Relaxed structures from a DFT study of N at the coincidence interface of Ir(111) with TiN(001)

They can include metastable forms and reference structures, such as a clean host or a free molecule. Learned potentials proposed many of the starting structures, and made any amorphous part.

A slab (Ir96N45Ti44), relaxed in r2SCAN with the first 38 atoms held:
185
Lattice="-2.7187 9.4178 0 -10.8748 0 0 0 0 32.82" pbc="T T F"
N -5.937 3.401 12.62
N -4.242 0.839 12.66
N -7.629 5.966 12.664
N -11.836 6.86 12.755
N -9.361 8.602 12.848
N -13.565 9.404 12.761
Ti -6.284 1.342 12.916
N -8.371 1.734 12.872
Ti -3.92 2.897 12.92
Ti -7.946 3.894 12.921
N -10.057 4.355 12.94
N -3.48 5.051 12.913
Ti -5.589 5.459 12.915
N -5.197 7.61 12.901
Ti -2.211 0.412 13.002
Ti -10.405 1.964 12.961
N -1.811 2.458 12.957
Ti -12.258 4.905 12.988
Ti -9.641 6.406 12.987
Ti -3.129 7.415 12.988
Ti -7.311 8.134 12.992
Ti -11.398 8.884 12.959
Ir -7.953 2.192 15.015
Ir -2.466 2.212 15.036
Ir -3.888 4.589 14.987
Ir -5.247 6.966 15.037
Ir -9.377 4.56 15.053
Ir -9.305 9.245 15.056
Ir -5.199 2.216 15.267
Ir -6.604 4.586 15.267
Ir -10.712 6.916 15.329
Ir -7.972 6.931 15.275
Ir -6.56 9.273 15.293
Ir -3.856 9.263 15.343
Ir -10.679 2.202 15.418
Ir -12.03 4.558 15.425
Ir -2.5 6.92 15.391
Ir -12.048 9.262 15.391
N -3.321 2.279 5.473
N -6.301 1.276 6.503
N -3.889 3.102 6.455
N -8.059 3.843 6.504
N -5.572 5.568 6.511
N -9.762 6.408 6.521
N -3.064 7.259 6.543
N -7.283 8.137 6.515
N -11.476 8.979 6.525
N -2.011 0.28 6.595
Ti -4.161 0.82 6.56
N -10.515 2.13 6.555
Ti -1.699 2.522 6.607
Ti -6.021 3.491 6.644
N -1.355 4.695 6.555
Ti -8.41 1.678 6.684
Ti -10.123 4.282 6.702
Ti -3.453 5.215 6.707
Ti -7.677 5.998 6.659
Ti -11.832 6.828 6.695
Ti -5.179 7.682 6.706
Ti -9.399 8.54 6.671
Ti -2.703 9.355 6.701
N -4.191 0.842 8.593
Ti -6.283 1.271 8.621
Ti -3.807 2.97 8.627
N -5.932 3.415 8.592
N -7.659 5.984 8.615
Ti -7.271 8.134 8.65
N -9.377 8.55 8.645
Ti -2.095 0.441 8.668
N -8.4 1.699 8.656
Ti -10.513 2.119 8.7
N -1.718 2.548 8.685
Ti -8.036 3.837 8.65
N -10.136 4.27 8.688
Ti -1.368 4.656 8.697
N -3.451 5.124 8.686
Ti -5.546 5.541 8.658
Ti -9.757 6.423 8.671
N -11.853 6.831 8.654
Ti -3.082 7.25 8.697
N -5.18 7.692 8.678
Ti -11.473 8.987 8.682
N -13.58 9.391 8.66
Ti -4.193 0.83 10.712
Ti -8.387 1.708 10.729
Ti -5.925 3.416 10.67
Ti -7.661 5.995 10.711
Ti -11.839 6.851 10.745
Ti -9.366 8.563 10.718
N -2.099 0.398 10.812
N -6.302 1.27 10.751
N -10.505 2.134 10.844
Ti -1.728 2.544 10.848
N -3.813 2.97 10.761
N -8.04 3.838 10.772
Ti -10.125 4.277 10.807
Ti -3.448 5.106 10.767
N -5.545 5.551 10.773
N -9.747 6.415 10.803
N -3.091 7.263 10.828
Ti -5.197 7.662 10.759
N -7.282 8.121 10.785
N -11.468 8.981 10.802
Ti -2.721 9.398 10.755
N -12.222 4.687 10.855
Ir -6.643 1.392 17.389
Ir -8.012 3.75 17.401
Ir -5.253 3.781 17.437
Ir -3.895 1.445 17.459
Ir -1.193 1.411 17.539
Ir -2.562 3.761 17.489
Ir -9.365 6.105 17.483
Ir -6.612 6.121 17.451
Ir -3.924 6.131 17.464
Ir -10.702 8.486 17.534
Ir -7.991 8.466 17.47
Ir -5.258 8.495 17.497
Ir -9.336 1.424 17.554
Ir -10.69 3.768 17.575
Ir -12.053 6.108 17.589
Ir -2.539 8.46 17.58
Ir -10.698 0.631 19.729
Ir -7.967 0.633 19.714
Ir -5.265 0.633 19.657
Ir -2.56 0.632 19.709
Ir -9.322 2.986 19.737
Ir -6.622 2.98 19.653
Ir -3.919 2.986 19.694
Ir -1.196 2.982 19.717
Ir -10.684 5.338 19.749
Ir -7.975 5.332 19.666
Ir -5.272 5.335 19.681
Ir -2.566 5.333 19.715
Ir -12.048 7.691 19.743
Ir -9.33 7.693 19.701
Ir -6.625 7.695 19.676
Ir -3.924 7.687 19.716
Ir -10.701 2.206 21.94
Ir -7.973 2.202 21.933
Ir -5.268 2.203 21.923
Ir -2.55 2.2 21.925
Ir -6.62 4.55 21.927
Ir -12.063 4.557 21.942
Ir -9.332 4.555 21.94
Ir -3.911 4.554 21.926
Ir -10.694 6.91 21.948
Ir -7.979 6.902 21.931
Ir -5.271 6.908 21.921
Ir -2.544 6.905 21.937
Ir -12.057 9.269 21.941
Ir -9.333 9.263 21.927
Ir -6.629 9.265 21.922
Ir -3.905 9.26 21.93
Ir -9.339 1.415 24.143
Ir -6.621 1.412 24.139
Ir -3.91 1.413 24.134
Ir -1.19 1.415 24.134
Ir -10.7 3.769 24.143
Ir -7.978 3.767 24.147
Ir -5.267 3.765 24.143
Ir -2.551 3.768 24.14
Ir -12.062 6.124 24.146
Ir -9.337 6.122 24.149
Ir -6.623 6.119 24.136
Ir -3.911 6.122 24.139
Ir -10.697 8.479 24.145
Ir -7.982 8.475 24.136
Ir -5.27 8.476 24.133
Ir -2.547 8.478 24.135
Ir -10.705 0.629 26.307
Ir -7.982 0.629 26.315
Ir -5.265 0.622 26.312
Ir -2.548 0.629 26.305
Ir -9.343 2.983 26.315
Ir -6.624 2.978 26.317
Ir -3.908 2.979 26.31
Ir -1.189 2.983 26.308
Ir -10.703 5.338 26.312
Ir -7.982 5.335 26.317
Ir -5.266 5.333 26.311
Ir -2.547 5.339 26.311
Ir -12.064 7.693 26.309
Ir -9.34 7.693 26.316
Ir -6.625 7.686 26.309
Ir -3.909 7.695 26.306
